Relaxed surfaces of SiC (Pbca)

Miller indices refer to the conventional cell with roughly a = 18.5 Å, b = 5.3 Å, c = 5.1 Å. A slab's termination, or an adsorbate's site, needn't be the most stable one. Unless it was free, the lattice is the bulk crystal's, which may come from another functional.

A (100) slab (24 C and 24 Si atoms), relaxed in r2SCAN:
48
Lattice="5.0925 0 0 0 5.3331 0 0 0 30.5765" pbc="T T F"
C 3.47 3.141 6.873
C 0.923 4.859 6.873
Si 1.734 3.282 7.041
Si 4.28 4.717 7.041
Si 1.628 0.447 8.314
C 3.53 0.464 8.343
C 0.983 2.203 8.343
Si 4.174 2.219 8.314
Si 1.649 3.115 9.904
C 3.559 3.104 9.897
C 1.013 4.895 9.897
Si 4.195 4.884 9.904
Si 1.646 0.444 11.431
C 3.557 0.446 11.433
C 1.011 2.221 11.433
Si 4.192 2.223 11.431
Si 1.652 3.115 12.971
C 3.551 3.117 12.972
C 1.005 4.883 12.972
Si 4.198 4.885 12.971
Si 1.652 0.469 14.472
C 3.552 0.459 14.47
C 1.006 2.207 14.47
Si 4.198 2.197 14.472
Si 0.894 3.136 16.104
C 4.086 3.126 16.106
C 1.54 4.874 16.106
Si 3.44 4.864 16.104
Si 0.894 0.448 17.605
C 4.087 0.45 17.605
C 1.541 2.216 17.605
Si 3.441 2.218 17.605
Si 0.9 3.11 19.145
C 4.082 3.113 19.144
C 1.536 4.887 19.144
Si 3.446 4.89 19.145
Si 0.897 0.449 20.673
C 4.08 0.438 20.679
C 1.533 2.229 20.679
Si 3.444 2.218 20.673
C 4.109 3.13 22.233
C 1.563 4.869 22.233
Si 0.918 3.114 22.263
Si 3.464 4.886 22.263
Si 0.812 0.616 23.535
Si 3.359 2.051 23.535
C 4.169 0.474 23.704
C 1.623 2.192 23.704

A (610) slab (96 C and 96 Si atoms), relaxed in r2SCAN:
192
Lattice="5.0925 0 0 0 36.9564 0 0 0 22.6792" pbc="T T F"
C 3.528 14.658 6.941
C 4.111 33.137 6.941
C 4.144 2.319 7.004
C 4.144 5.395 7.009
C 4.135 8.46 7.008
C 4.118 11.518 6.977
C 3.499 17.724 6.996
C 3.495 20.798 7.004
C 3.495 23.873 7.009
C 3.504 26.938 7.008
C 3.52 29.996 6.977
C 4.14 36.202 6.996
Si 0.775 2.322 7.143
Si 0.743 11.525 7.144
Si 1.803 14.695 7.133
Si 1.771 20.8 7.143
Si 1.804 30.004 7.144
Si 0.743 33.173 7.133
Si 0.774 5.394 7.156
Si 0.765 8.461 7.157
Si 1.788 17.722 7.178
Si 1.772 23.872 7.156
Si 1.782 26.939 7.157
Si 0.758 36.2 7.178
Si 4.169 16.174 7.64
Si 3.47 34.653 7.64
C 1.589 0.779 7.736
Si 3.486 0.777 7.716
C 1.588 3.857 7.746
Si 3.49 3.857 7.719
Si 3.484 6.927 7.729
Si 3.471 9.994 7.719
Si 3.474 13.021 7.748
C 0.95 16.192 7.671
C 0.957 19.257 7.736
Si 4.153 19.256 7.716
C 0.958 22.335 7.746
Si 4.149 22.336 7.719
Si 4.154 25.406 7.729
Si 4.168 28.472 7.719
Si 4.164 31.499 7.748
C 1.596 34.671 7.671
C 1.583 6.928 7.756
C 1.57 9.998 7.751
C 1.536 13.012 7.803
C 0.963 25.407 7.756
C 0.976 28.476 7.751
C 1.01 31.49 7.803
C 4.076 0.808 9.544
C 3.563 19.287 9.544
Si 0.874 0.824 9.555
Si 0.873 3.859 9.588
C 4.078 3.864 9.58
Si 0.869 6.933 9.59
C 4.063 6.933 9.583
Si 0.862 10.005 9.589
C 4.056 10.007 9.578
Si 0.864 13.076 9.581
C 4.067 13.088 9.566
Si 0.848 16.165 9.618
C 4.084 16.155 9.592
Si 1.672 19.303 9.555
Si 1.673 22.338 9.588
C 3.561 22.342 9.58
Si 1.677 25.412 9.59
C 3.576 25.411 9.583
Si 1.684 28.483 9.589
C 3.583 28.485 9.578
Si 1.683 31.554 9.581
C 3.572 31.567 9.566
Si 1.699 34.643 9.618
C 3.555 34.634 9.592
C 1.547 2.325 10.392
Si 3.444 2.314 10.395
C 1.536 5.393 10.442
C 1.518 11.542 10.449
Si 3.43 11.547 10.443
C 1.529 14.619 10.422
Si 3.432 14.626 10.426
C 0.999 20.803 10.392
Si 4.194 20.792 10.395
C 1.01 23.871 10.442
C 1.028 30.02 10.449
Si 4.209 30.025 10.443
C 1.017 33.097 10.422
Si 4.207 33.104 10.426
Si 3.441 5.393 10.452
C 1.52 8.47 10.453
Si 3.435 8.47 10.455
C 1.534 17.665 10.456
Si 3.444 17.657 10.459
Si 4.198 23.872 10.452
C 1.026 26.948 10.453
Si 4.204 26.949 10.455
C 1.012 36.143 10.456
Si 4.195 36.135 10.459
Si 0.897 5.439 12.22
C 4.08 5.431 12.223
Si 0.883 11.549 12.236
C 4.065 11.554 12.23
Si 0.889 14.625 12.224
C 4.067 14.626 12.226
Si 0.894 17.702 12.227
C 4.082 17.703 12.238
Si 1.649 23.918 12.22
C 3.558 23.91 12.223
Si 1.663 30.027 12.236
C 3.574 30.032 12.23
Si 1.657 33.104 12.224
C 3.572 33.104 12.226
Si 1.652 36.181 12.227
C 3.557 36.182 12.238
Si 1.648 2.304 12.284
C 3.546 2.293 12.287
Si 0.885 8.47 12.253
C 4.076 8.477 12.257
Si 0.898 20.782 12.284
C 4.093 20.771 12.287
Si 1.661 26.948 12.253
C 3.563 26.955 12.257
C 1.014 0.754 13.099
Si 4.22 0.758 13.091
C 1.016 3.809 13.136
Si 4.219 3.793 13.124
C 1.538 6.94 13.087
Si 3.394 6.931 13.061
C 1.521 10.008 13.113
Si 3.41 10.02 13.098
C 1.51 13.089 13.101
Si 3.409 13.091 13.09
C 1.517 16.163 13.096
Si 3.415 16.163 13.089
C 1.532 19.232 13.099
Si 3.419 19.237 13.091
C 1.53 22.288 13.136
Si 3.42 22.271 13.124
C 1.009 25.419 13.087
Si 4.245 25.409 13.061
C 1.026 28.486 13.113
Si 4.229 28.498 13.098
C 1.036 31.567 13.101
Si 4.23 31.569 13.09
C 1.029 34.641 13.096
Si 4.223 34.641 13.089
C 3.504 0.761 14.933
C 3.503 3.839 14.943
Si 0.928 10.075 14.931
C 4.083 10.084 14.876
C 4.117 13.098 14.929
C 4.13 16.167 14.924
C 4.134 19.239 14.933
C 4.135 22.317 14.943
Si 1.618 28.553 14.931
C 3.556 28.562 14.876
C 3.522 31.577 14.929
C 3.509 34.646 14.924
Si 1.603 0.76 14.96
Si 1.607 3.84 14.963
Si 1.623 6.921 15.039
C 3.496 6.903 15.008
Si 0.925 13.102 14.96
Si 0.938 16.168 14.951
Si 0.944 19.238 14.96
Si 0.939 22.319 14.963
Si 0.923 25.4 15.039
C 4.143 25.382 15.008
Si 1.622 31.58 14.96
Si 1.608 34.647 14.951
Si 4.317 2.296 15.536
Si 4.334 5.374 15.501
Si 4.349 8.401 15.546
Si 3.289 11.57 15.536
Si 3.311 14.635 15.522
Si 3.32 17.702 15.523
Si 3.321 20.774 15.536
Si 3.304 23.852 15.501
Si 3.289 26.879 15.546
Si 4.35 30.049 15.536
Si 4.328 33.113 15.522
Si 4.318 36.18 15.523
C 0.949 2.298 15.675
C 0.953 5.372 15.684
C 0.982 8.438 15.738
C 1.572 11.578 15.703
C 1.589 14.636 15.671
C 1.597 17.701 15.67
C 1.597 20.777 15.675
C 1.593 23.85 15.684
C 1.564 26.916 15.738
C 0.974 30.056 15.703
C 0.958 33.114 15.671
C 0.949 36.18 15.67

A (010) slab (48 C and 48 Si atoms), relaxed in r2SCAN:
96
Lattice="5.0925 0 0 0 18.4895 0 0 0 22.6574" pbc="T T F"
C 1.546 8.434 6.943
C 1 17.678 6.943
C 1.567 2.338 6.955
C 1.569 5.396 6.988
C 0.979 11.583 6.955
C 0.977 14.64 6.988
Si 3.283 2.332 7.117
Si 3.289 5.387 7.145
Si 3.284 8.407 7.093
Si 4.355 11.577 7.117
Si 4.35 14.632 7.145
Si 4.354 17.651 7.093
Si 0.929 0.834 7.733
Si 0.914 3.859 7.7
C 4.105 3.856 7.735
Si 0.906 6.931 7.701
Si 1.618 10.079 7.733
Si 1.633 13.104 7.7
C 3.533 13.101 7.735
Si 1.641 16.176 7.701
C 4.091 0.846 7.769
C 4.11 6.916 7.751
C 3.548 10.091 7.769
C 3.529 16.16 7.751
C 1.521 0.801 9.536
Si 3.415 0.817 9.538
C 1.025 10.046 9.536
Si 4.224 10.062 9.538
C 1.499 3.848 9.558
Si 3.398 3.849 9.575
C 1.509 6.921 9.552
Si 3.397 6.925 9.573
C 1.047 13.093 9.558
Si 4.24 13.094 9.575
C 1.037 16.165 9.552
Si 4.242 16.17 9.573
Si 0.877 2.309 10.43
C 4.067 2.314 10.442
Si 0.874 5.384 10.43
C 4.054 5.386 10.431
C 4.072 8.425 10.443
Si 1.669 11.554 10.43
C 3.572 11.559 10.442
Si 1.672 14.629 10.43
C 3.585 14.631 10.431
C 3.567 17.67 10.443
Si 0.889 8.419 10.46
Si 1.657 17.664 10.46
C 1.52 2.314 12.215
Si 3.423 2.309 12.227
C 1.508 5.386 12.227
Si 3.421 5.384 12.227
C 1.525 8.425 12.214
Si 3.436 8.419 12.197
C 1.026 11.559 12.215
Si 4.215 11.554 12.227
C 1.039 14.631 12.227
Si 4.218 14.629 12.227
C 1.021 17.67 12.214
Si 4.203 17.664 12.197
Si 0.868 0.817 13.12
C 4.068 0.801 13.121
Si 0.852 3.849 13.082
C 4.045 3.848 13.099
Si 0.851 6.925 13.085
C 4.055 6.921 13.106
C 3.571 10.046 13.121
Si 1.678 10.062 13.12
Si 1.694 13.094 13.082
C 3.593 13.093 13.099
Si 1.696 16.17 13.085
C 3.583 16.165 13.106
C 1.545 0.846 14.888
Si 3.475 0.834 14.925
C 1.559 3.856 14.922
C 1.564 6.916 14.907
C 1.002 10.091 14.888
Si 4.164 10.079 14.925
C 0.987 13.101 14.922
C 0.983 16.16 14.907
Si 3.46 3.859 14.957
Si 3.452 6.931 14.957
Si 4.179 13.104 14.957
Si 4.187 16.176 14.957
Si 0.737 2.332 15.54
Si 0.743 5.387 15.512
Si 1.809 11.577 15.54
Si 1.803 14.632 15.512
Si 0.738 8.407 15.564
Si 1.808 17.651 15.564
C 4.113 2.338 15.702
C 4.115 5.396 15.669
C 4.093 8.434 15.714
C 3.525 11.583 15.702
C 3.524 14.64 15.669
C 3.546 17.678 15.714

A (001) slab (72 C and 72 Si atoms), relaxed in r2SCAN:
144
Lattice="5.3331 0 0 0 18.4895 0 0 0 27.2095" pbc="T T F"
Si 4.898 13.142 6.724
Si 2.231 14.592 6.724
C 3.119 0.765 7.062
C 0.458 2.314 7.058
C 3.124 6.931 7.058
C 0.453 8.48 7.062
Si 4.945 9.965 7.106
Si 2.278 17.769 7.106
C 3.132 3.843 7.245
C 0.466 5.402 7.245
Si 2.251 11.564 7.254
Si 4.918 16.17 7.254
C 3.146 10.038 7.425
C 0.48 17.696 7.425
Si 4.866 0.863 7.527
Si 2.199 2.295 7.523
Si 4.866 6.95 7.523
Si 2.2 8.382 7.527
C 0.453 11.578 7.476
C 3.134 13.103 7.528
C 0.468 14.632 7.528
C 3.119 16.157 7.476
Si 4.929 3.824 7.559
Si 2.262 5.421 7.559
Si 3.124 10.023 9.447
Si 0.428 11.574 9.447
Si 3.094 16.16 9.447
Si 0.458 17.712 9.447
C 4.881 0.8 9.514
C 2.228 2.308 9.528
C 4.894 6.937 9.528
C 2.214 8.445 9.514
Si 3.12 13.107 9.45
Si 0.454 14.628 9.45
C 4.893 3.857 9.574
C 2.226 5.388 9.574
C 4.867 10.071 10.046
C 2.2 17.663 10.046
Si 3.142 0.821 10.134
Si 0.461 2.316 10.129
Si 3.114 3.848 10.137
Si 0.447 5.397 10.137
Si 3.127 6.928 10.129
Si 0.475 8.423 10.134
C 2.212 11.56 10.052
C 4.89 13.106 10.066
C 2.223 14.628 10.066
C 4.879 16.175 10.052
Si 4.867 10.056 11.963
Si 2.219 11.556 11.977
Si 4.889 13.1 11.991
Si 2.223 14.635 11.991
Si 4.886 16.178 11.977
Si 2.2 17.678 11.963
C 3.128 0.808 12.059
C 0.451 2.313 12.058
C 3.11 3.851 12.077
C 0.444 5.394 12.077
C 3.118 6.932 12.058
C 0.461 8.437 12.059
C 3.129 10.061 12.6
C 0.451 11.56 12.604
C 3.109 13.096 12.598
C 0.443 14.639 12.598
C 3.117 16.175 12.604
C 0.462 17.674 12.6
Si 4.865 0.819 12.699
Si 2.22 2.316 12.689
Si 4.889 3.854 12.682
Si 2.222 5.39 12.682
Si 4.886 6.929 12.689
Si 2.199 8.426 12.699
Si 3.135 10.063 14.511
Si 0.447 11.561 14.52
Si 3.111 13.099 14.528
Si 0.444 14.635 14.528
Si 3.114 16.173 14.52
Si 0.468 17.671 14.511
C 4.871 0.816 14.61
C 2.216 2.315 14.606
C 4.89 3.851 14.612
C 2.224 5.394 14.612
C 4.882 6.93 14.606
C 2.205 8.429 14.61
C 4.889 13.095 15.133
C 2.223 14.639 15.133
Si 3.133 0.811 15.247
Si 0.448 2.312 15.232
Si 3.11 3.855 15.219
Si 0.444 5.39 15.219
Si 3.114 6.933 15.232
Si 0.466 8.434 15.247
C 4.872 10.053 15.151
C 2.215 11.558 15.151
C 4.882 16.177 15.151
C 2.205 17.682 15.151
C 3.11 3.862 17.143
C 0.443 5.383 17.143
Si 4.858 10.066 17.076
Si 2.206 11.561 17.081
Si 4.886 13.093 17.073
Si 2.219 14.642 17.073
Si 4.872 16.173 17.081
Si 2.192 17.668 17.076
C 3.133 0.826 17.164
C 0.454 2.315 17.158
C 3.121 6.93 17.158
C 0.466 8.419 17.164
C 3.107 13.102 17.635
C 0.441 14.632 17.635
C 3.119 10.045 17.695
C 0.439 11.553 17.681
C 3.105 16.182 17.681
C 0.452 17.69 17.695
Si 4.876 0.778 17.762
Si 2.239 2.329 17.763
Si 4.879 3.862 17.759
Si 2.213 5.383 17.759
Si 4.905 6.916 17.763
Si 2.209 8.467 17.762
C 2.214 2.333 19.733
C 4.865 3.858 19.681
C 2.199 5.387 19.681
C 4.881 6.912 19.733
Si 3.133 10.108 19.682
Si 0.467 11.54 19.687
Si 3.071 13.069 19.65
Si 0.404 14.665 19.65
Si 3.134 16.194 19.687
Si 0.467 17.626 19.682
C 4.854 0.794 19.785
C 2.187 8.451 19.785
Si 0.415 2.319 19.956
Si 3.082 6.926 19.956
C 4.867 13.088 19.964
C 2.201 14.646 19.964
Si 3.055 0.72 20.104
Si 0.388 8.525 20.104
C 4.88 10.01 20.147
C 2.214 17.724 20.147
C 2.209 11.558 20.151
C 4.876 16.176 20.151
Si 3.102 3.897 20.485
Si 0.435 5.347 20.485

A (310) slab (72 C and 72 Si atoms), relaxed in r2SCAN with the first 60 atoms held:
144
Lattice="5.0925 0 0 0 24.4508 0 0 0 27.1231" pbc="T T F"
C 1.007 5.563 11.145
Si 4.199 5.557 11.138
C 1.005 13.679 11.186
Si 4.197 13.682 11.189
C 1.535 21.84 11.185
Si 3.445 21.841 11.185
Si 0.894 18.396 11.847
C 4.086 18.39 11.84
Si 0.896 2.041 11.865
C 4.088 2.043 11.868
Si 1.647 10.196 11.857
C 3.558 10.197 11.858
C 1.535 0.295 12.196
Si 3.445 0.296 12.197
C 1.005 8.449 12.186
Si 4.197 8.45 12.19
Si 4.199 16.547 12.207
C 1.007 16.553 12.214
Si 0.894 4.935 12.916
C 4.086 4.929 12.909
Si 1.647 13.102 12.869
C 3.558 13.103 12.87
Si 0.896 21.26 12.865
C 4.088 21.264 12.868
C 1.542 3.198 13.203
Si 3.442 3.202 13.205
C 1.011 11.359 13.201
Si 4.193 11.36 13.202
C 1.54 19.533 13.161
Si 3.44 19.527 13.155
Si 1.652 7.915 13.864
C 3.553 7.909 13.857
Si 1.651 16.012 13.881
C 3.551 16.014 13.885
Si 0.899 24.167 13.873
C 4.081 24.167 13.875
C 1.54 6.072 14.23
Si 3.44 6.067 14.223
C 1.011 14.265 14.213
Si 4.193 14.266 14.214
C 1.542 22.419 14.202
Si 3.442 22.421 14.206
Si 0.899 2.621 14.885
C 4.081 2.623 14.886
Si 1.651 10.78 14.882
C 3.551 10.783 14.884
Si 1.652 18.906 14.932
C 3.553 18.899 14.926
C 1.535 0.878 15.218
Si 3.445 0.88 15.218
Si 4.199 9.046 15.171
C 1.007 9.053 15.178
C 1.005 17.168 15.219
Si 4.197 17.172 15.222
Si 0.896 5.531 15.897
C 4.088 5.533 15.901
Si 1.647 13.686 15.89
C 3.558 13.687 15.891
Si 0.894 21.885 15.88
C 4.086 21.88 15.873
C 3.498 11.89 6.839
Si 1.773 11.777 7.045
C 0.948 10.207 7.194
Si 4.306 10.387 7.334
C 3.484 6.692 7.873
C 4.109 14.873 7.882
Si 1.747 6.58 8.064
C 1.016 13.035 8.139
Si 4.164 13.062 8.095
Si 0.745 14.841 8.079
C 0.938 4.996 8.18
Si 4.299 5.173 8.326
Si 1.643 9.593 8.791
C 3.545 9.589 8.824
C 4.156 1.421 8.884
C 4.133 17.743 8.932
Si 0.796 1.315 9.086
C 0.995 7.879 9.15
Si 4.185 7.861 9.124
C 1.589 16.074 9.093
Si 3.464 16.066 9.052
Si 0.75 17.68 9.105
C 1.607 24.183 9.218
Si 3.342 24.358 9.359
Si 1.634 4.414 9.786
C 3.538 4.4 9.807
C 3.565 12.52 9.841
Si 1.668 12.499 9.856
C 4.119 20.66 9.958
Si 3.458 2.564 10.148
C 1.582 18.955 10.125
Si 3.48 18.959 10.113
Si 0.755 20.608 10.081
C 1.551 2.585 10.169
C 1.02 10.759 10.181
Si 4.203 10.778 10.185
Si 0.908 23.571 10.818
Si 1.657 7.287 10.857
C 3.556 7.3 10.85
Si 1.694 15.408 10.923
C 3.553 15.408 10.891
C 4.096 23.561 10.852
C 1.521 3.789 16.22
Si 3.421 3.791 16.209
C 1.007 11.932 16.224
Si 4.197 11.942 16.22
C 0.981 20.06 16.25
Si 4.174 20.046 16.277
C 4.13 0.273 16.945
Si 0.895 8.418 16.948
C 4.083 8.43 16.946
Si 1.628 16.602 16.948
C 3.531 16.579 16.928
Si 0.942 0.266 16.963
Si 3.299 23.075 16.983
C 1.577 23.019 17.132
C 1.53 6.688 17.243
Si 3.424 6.706 17.228
C 0.985 14.872 17.25
Si 4.173 14.859 17.281
Si 1.742 19.297 17.735
C 4.134 3.186 17.941
Si 1.631 11.412 17.944
C 3.539 11.394 17.915
C 3.474 19.472 17.882
Si 3.32 1.538 18.006
Si 0.943 3.176 17.967
Si 4.283 17.885 18.006
C 1.598 1.487 18.144
C 0.927 17.778 18.193
C 1.556 9.576 18.283
Si 3.457 9.568 18.308
Si 1.742 14.065 18.739
C 3.477 14.238 18.878
Si 3.324 4.438 19.02
Si 0.94 6.069 19.005
C 4.129 6.083 18.983
Si 4.292 12.658 19.005
C 1.601 4.385 19.158
C 0.931 12.551 19.211
Si 0.801 8.794 19.759
C 4.163 8.978 19.906
Si 3.35 7.4 20.038
C 1.62 7.282 20.225
